Relaxed surfaces of ZnFe9 (Cmmm)

Miller indices refer to the conventional cell with roughly a = 2.9 Å, b = 4.1 Å, c = 20.4 Å. A slab's termination, or an adsorbate's site, needn't be the most stable one. Unless it was free, the lattice is the bulk crystal's, which may come from another functional.

A (001) slab (18 Fe and 2 Zn atoms, net moment 0.4 μB), relaxed in r2SCAN with the first 14 atoms held:
20
Lattice="2.4897 0 0 -0.8051 2.356 0 0 0 52.6889" pbc="T T F"
Fe 0.842 1.178 13.21
Fe 0 0 15.223
Fe 0.842 1.178 17.238
Fe 0 0 19.253
Fe 0.842 1.178 21.265
Fe 0 0 23.276
Fe 0.842 1.178 25.283
Zn 0 0 27.405
Fe 0.842 1.178 29.528
Fe 0 0 31.535
Fe 0.842 1.178 33.546
Fe 0 0 35.558
Fe 0.842 1.178 37.573
Fe 0 0 39.588
Zn 0 0 7.08
Fe 0.842 1.178 9.209
Fe 0 0 11.195
Fe 0.842 1.178 41.601
Fe 0 0 43.617
Fe 0.842 1.178 45.592

A (001) slab (18 Fe and 2 Zn atoms, net moment 0.5 μB), relaxed in RPBE with the first 16 atoms held:
20
Lattice="2.5009 0 0 -0.8303 2.359 0 0 0 52.9073" pbc="T T F"
Fe 0 0 11.252
Fe 0.835 1.18 13.286
Fe 0 0 15.299
Fe 0.835 1.18 17.303
Fe 0 0 19.307
Fe 0.835 1.18 21.319
Fe 0 0 23.353
Fe 0.835 1.18 25.372
Zn 0 0 27.535
Fe 0.835 1.18 29.698
Fe 0 0 31.717
Fe 0.835 1.18 33.752
Fe 0 0 35.764
Fe 0.835 1.18 37.768
Fe 0 0 39.772
Fe 0.835 1.18 41.784
Zn 0 0 7.067
Fe 0.835 1.18 9.244
Fe 0 0 43.811
Fe 0.835 1.18 45.82

A (001) slab with H added as an adsorbate (72 Fe, 1 H and 8 Zn atoms, net moment 1.9 μB), relaxed in RPBE with the first 72 atoms held:
81
Lattice="5.0017 0 0 -1.6605 4.718 0 0 0 52.9073" pbc="T T F"
Zn 0 0 5.817
Zn 2.501 0 5.817
Zn -0.83 2.359 5.817
Zn 1.671 2.359 5.817
Fe 0.835 1.18 7.994
Fe 3.336 1.18 7.994
Fe 0.005 3.539 7.994
Fe 2.506 3.539 7.994
Fe 0 0 10.002
Fe 2.501 0 10.002
Fe -0.83 2.359 10.002
Fe 1.671 2.359 10.002
Fe 0.835 1.18 12.036
Fe 3.336 1.18 12.036
Fe 0.005 3.539 12.036
Fe 2.506 3.539 12.036
Fe 0 0 14.049
Fe 2.501 0 14.049
Fe -0.83 2.359 14.049
Fe 1.671 2.359 14.049
Fe 0.835 1.18 16.053
Fe 3.336 1.18 16.053
Fe 0.005 3.539 16.053
Fe 2.506 3.539 16.053
Fe 0 0 18.057
Fe 2.501 0 18.057
Fe -0.83 2.359 18.057
Fe 1.671 2.359 18.057
Fe 0.835 1.18 20.069
Fe 3.336 1.18 20.069
Fe 0.005 3.539 20.069
Fe 2.506 3.539 20.069
Fe 0 0 22.103
Fe 2.501 0 22.103
Fe -0.83 2.359 22.103
Fe 1.671 2.359 22.103
Fe 0.835 1.18 24.122
Fe 3.336 1.18 24.122
Fe 0.005 3.539 24.122
Fe 2.506 3.539 24.122
Zn 0 0 26.285
Zn 2.501 0 26.285
Zn -0.83 2.359 26.285
Zn 1.671 2.359 26.285
Fe 0.835 1.18 28.448
Fe 3.336 1.18 28.448
Fe 0.005 3.539 28.448
Fe 2.506 3.539 28.448
Fe 0 0 30.467
Fe 2.501 0 30.467
Fe -0.83 2.359 30.467
Fe 1.671 2.359 30.467
Fe 0.835 1.18 32.502
Fe 3.336 1.18 32.502
Fe 0.005 3.539 32.502
Fe 2.506 3.539 32.502
Fe 0 0 34.514
Fe 2.501 0 34.514
Fe -0.83 2.359 34.514
Fe 1.671 2.359 34.514
Fe 0.835 1.18 36.518
Fe 3.336 1.18 36.518
Fe 0.005 3.539 36.518
Fe 2.506 3.539 36.518
Fe 0 0 38.522
Fe 2.501 0 38.522
Fe -0.83 2.359 38.522
Fe 1.671 2.359 38.522
Fe 0.835 1.18 40.534
Fe 3.336 1.18 40.534
Fe 0.005 3.539 40.534
Fe 2.506 3.539 40.534
Fe 2.5 0.001 42.559
Fe 4.999 0.002 42.557
Fe 1.667 2.362 42.577
Fe 4.171 2.359 42.559
Fe 0.841 1.182 44.585
Fe 3.325 1.187 44.568
Fe 0.005 3.539 44.573
Fe 2.505 3.533 44.585
H -1.249 4.427 45.527

A (001) slab with H added as an adsorbate (72 Fe, 1 H and 8 Zn atoms, net moment 1.9 μB), relaxed in RPBE with the first 72 atoms held:
81
Lattice="5.0017 0 0 -1.6605 4.718 0 0 0 52.9073" pbc="T T F"
Zn 0 0 5.817
Zn 2.501 0 5.817
Zn -0.83 2.359 5.817
Zn 1.671 2.359 5.817
Fe 0.835 1.18 7.994
Fe 3.336 1.18 7.994
Fe 0.005 3.539 7.994
Fe 2.506 3.539 7.994
Fe 0 0 10.002
Fe 2.501 0 10.002
Fe -0.83 2.359 10.002
Fe 1.671 2.359 10.002
Fe 0.835 1.18 12.036
Fe 3.336 1.18 12.036
Fe 0.005 3.539 12.036
Fe 2.506 3.539 12.036
Fe 0 0 14.049
Fe 2.501 0 14.049
Fe -0.83 2.359 14.049
Fe 1.671 2.359 14.049
Fe 0.835 1.18 16.053
Fe 3.336 1.18 16.053
Fe 0.005 3.539 16.053
Fe 2.506 3.539 16.053
Fe 0 0 18.057
Fe 2.501 0 18.057
Fe -0.83 2.359 18.057
Fe 1.671 2.359 18.057
Fe 0.835 1.18 20.069
Fe 3.336 1.18 20.069
Fe 0.005 3.539 20.069
Fe 2.506 3.539 20.069
Fe 0 0 22.103
Fe 2.501 0 22.103
Fe -0.83 2.359 22.103
Fe 1.671 2.359 22.103
Fe 0.835 1.18 24.122
Fe 3.336 1.18 24.122
Fe 0.005 3.539 24.122
Fe 2.506 3.539 24.122
Zn 0 0 26.285
Zn 2.501 0 26.285
Zn -0.83 2.359 26.285
Zn 1.671 2.359 26.285
Fe 0.835 1.18 28.448
Fe 3.336 1.18 28.448
Fe 0.005 3.539 28.448
Fe 2.506 3.539 28.448
Fe 0 0 30.467
Fe 2.501 0 30.467
Fe -0.83 2.359 30.467
Fe 1.671 2.359 30.467
Fe 0.835 1.18 32.502
Fe 3.336 1.18 32.502
Fe 0.005 3.539 32.502
Fe 2.506 3.539 32.502
Fe 0 0 34.514
Fe 2.501 0 34.514
Fe -0.83 2.359 34.514
Fe 1.671 2.359 34.514
Fe 0.835 1.18 36.518
Fe 3.336 1.18 36.518
Fe 0.005 3.539 36.518
Fe 2.506 3.539 36.518
Fe 0 0 38.522
Fe 2.501 0 38.522
Fe -0.83 2.359 38.522
Fe 1.671 2.359 38.522
Fe 0.835 1.18 40.534
Fe 3.336 1.18 40.534
Fe 0.005 3.539 40.534
Fe 2.506 3.539 40.534
Fe 2.504 0.002 42.564
Fe -0.827 2.358 42.565
Fe 1.667 2.36 42.565
Fe 3.338 4.716 42.564
Fe 0.837 1.182 44.572
Fe 3.336 1.192 44.583
Fe 0.003 3.536 44.572
Fe 2.506 3.526 44.583
H 1.25 0 45.725

A (001) slab with N added as an adsorbate (72 Fe, 1 N and 8 Zn atoms, net moment 0.8 μB), relaxed in RPBE with the first 72 atoms held:
81
Lattice="5.0017 0 0 -1.6605 4.718 0 0 0 52.9073" pbc="T T F"
Zn 0 0 5.817
Zn 2.501 0 5.817
Zn -0.83 2.359 5.817
Zn 1.671 2.359 5.817
Fe 0.835 1.18 7.994
Fe 3.336 1.18 7.994
Fe 0.005 3.539 7.994
Fe 2.506 3.539 7.994
Fe 0 0 10.002
Fe 2.501 0 10.002
Fe -0.83 2.359 10.002
Fe 1.671 2.359 10.002
Fe 0.835 1.18 12.036
Fe 3.336 1.18 12.036
Fe 0.005 3.539 12.036
Fe 2.506 3.539 12.036
Fe 0 0 14.049
Fe 2.501 0 14.049
Fe -0.83 2.359 14.049
Fe 1.671 2.359 14.049
Fe 0.835 1.18 16.053
Fe 3.336 1.18 16.053
Fe 0.005 3.539 16.053
Fe 2.506 3.539 16.053
Fe 0 0 18.057
Fe 2.501 0 18.057
Fe -0.83 2.359 18.057
Fe 1.671 2.359 18.057
Fe 0.835 1.18 20.069
Fe 3.336 1.18 20.069
Fe 0.005 3.539 20.069
Fe 2.506 3.539 20.069
Fe 0 0 22.103
Fe 2.501 0 22.103
Fe -0.83 2.359 22.103
Fe 1.671 2.359 22.103
Fe 0.835 1.18 24.122
Fe 3.336 1.18 24.122
Fe 0.005 3.539 24.122
Fe 2.506 3.539 24.122
Zn 0 0 26.285
Zn 2.501 0 26.285
Zn -0.83 2.359 26.285
Zn 1.671 2.359 26.285
Fe 0.835 1.18 28.448
Fe 3.336 1.18 28.448
Fe 0.005 3.539 28.448
Fe 2.506 3.539 28.448
Fe 0 0 30.467
Fe 2.501 0 30.467
Fe -0.83 2.359 30.467
Fe 1.671 2.359 30.467
Fe 0.835 1.18 32.502
Fe 3.336 1.18 32.502
Fe 0.005 3.539 32.502
Fe 2.506 3.539 32.502
Fe 0 0 34.514
Fe 2.501 0 34.514
Fe -0.83 2.359 34.514
Fe 1.671 2.359 34.514
Fe 0.835 1.18 36.518
Fe 3.336 1.18 36.518
Fe 0.005 3.539 36.518
Fe 2.506 3.539 36.518
Fe 0 0 38.522
Fe 2.501 0 38.522
Fe -0.83 2.359 38.522
Fe 1.671 2.359 38.522
Fe 0.835 1.18 40.534
Fe 3.336 1.18 40.534
Fe 0.005 3.539 40.534
Fe 2.506 3.539 40.534
Fe 1.671 2.359 42.526
Fe 2.502 0 42.591
Fe -0.83 2.358 42.591
Fe -1.66 4.718 42.562
Fe 3.448 1.1 44.624
Fe 0.977 1.377 44.572
Fe 2.367 3.339 44.572
Fe -0.104 3.616 44.624
N -1.658 4.716 45.158

A (001) slab (72 Fe and 8 Zn atoms, net moment 2.2 μB), relaxed in RPBE with the first 72 atoms held:
80
Lattice="5.0017 0 0 -1.6605 4.718 0 0 0 52.9073" pbc="T T F"
Zn 0 0 5.817
Zn 2.501 0 5.817
Zn -0.83 2.359 5.817
Zn 1.671 2.359 5.817
Fe 0.835 1.18 7.994
Fe 3.336 1.18 7.994
Fe 0.005 3.539 7.994
Fe 2.506 3.539 7.994
Fe 0 0 10.002
Fe 2.501 0 10.002
Fe -0.83 2.359 10.002
Fe 1.671 2.359 10.002
Fe 0.835 1.18 12.036
Fe 3.336 1.18 12.036
Fe 0.005 3.539 12.036
Fe 2.506 3.539 12.036
Fe 0 0 14.049
Fe 2.501 0 14.049
Fe -0.83 2.359 14.049
Fe 1.671 2.359 14.049
Fe 0.835 1.18 16.053
Fe 3.336 1.18 16.053
Fe 0.005 3.539 16.053
Fe 2.506 3.539 16.053
Fe 0 0 18.057
Fe 2.501 0 18.057
Fe -0.83 2.359 18.057
Fe 1.671 2.359 18.057
Fe 0.835 1.18 20.069
Fe 3.336 1.18 20.069
Fe 0.005 3.539 20.069
Fe 2.506 3.539 20.069
Fe 0 0 22.103
Fe 2.501 0 22.103
Fe -0.83 2.359 22.103
Fe 1.671 2.359 22.103
Fe 0.835 1.18 24.122
Fe 3.336 1.18 24.122
Fe 0.005 3.539 24.122
Fe 2.506 3.539 24.122
Zn 0 0 26.285
Zn 2.501 0 26.285
Zn -0.83 2.359 26.285
Zn 1.671 2.359 26.285
Fe 0.835 1.18 28.448
Fe 3.336 1.18 28.448
Fe 0.005 3.539 28.448
Fe 2.506 3.539 28.448
Fe 0 0 30.467
Fe 2.501 0 30.467
Fe -0.83 2.359 30.467
Fe 1.671 2.359 30.467
Fe 0.835 1.18 32.502
Fe 3.336 1.18 32.502
Fe 0.005 3.539 32.502
Fe 2.506 3.539 32.502
Fe 0 0 34.514
Fe 2.501 0 34.514
Fe -0.83 2.359 34.514
Fe 1.671 2.359 34.514
Fe 0.835 1.18 36.518
Fe 3.336 1.18 36.518
Fe 0.005 3.539 36.518
Fe 2.506 3.539 36.518
Fe 0 0 38.522
Fe 2.501 0 38.522
Fe -0.83 2.359 38.522
Fe 1.671 2.359 38.522
Fe 0.835 1.18 40.534
Fe 3.336 1.18 40.534
Fe 0.005 3.539 40.534
Fe 2.506 3.539 40.534
Fe 0 0 42.559
Fe 2.501 0 42.558
Fe -0.83 2.359 42.558
Fe 1.671 2.359 42.559
Fe 0.836 1.18 44.566
Fe 3.333 1.182 44.565
Fe 0.009 3.536 44.565
Fe 2.506 3.538 44.566
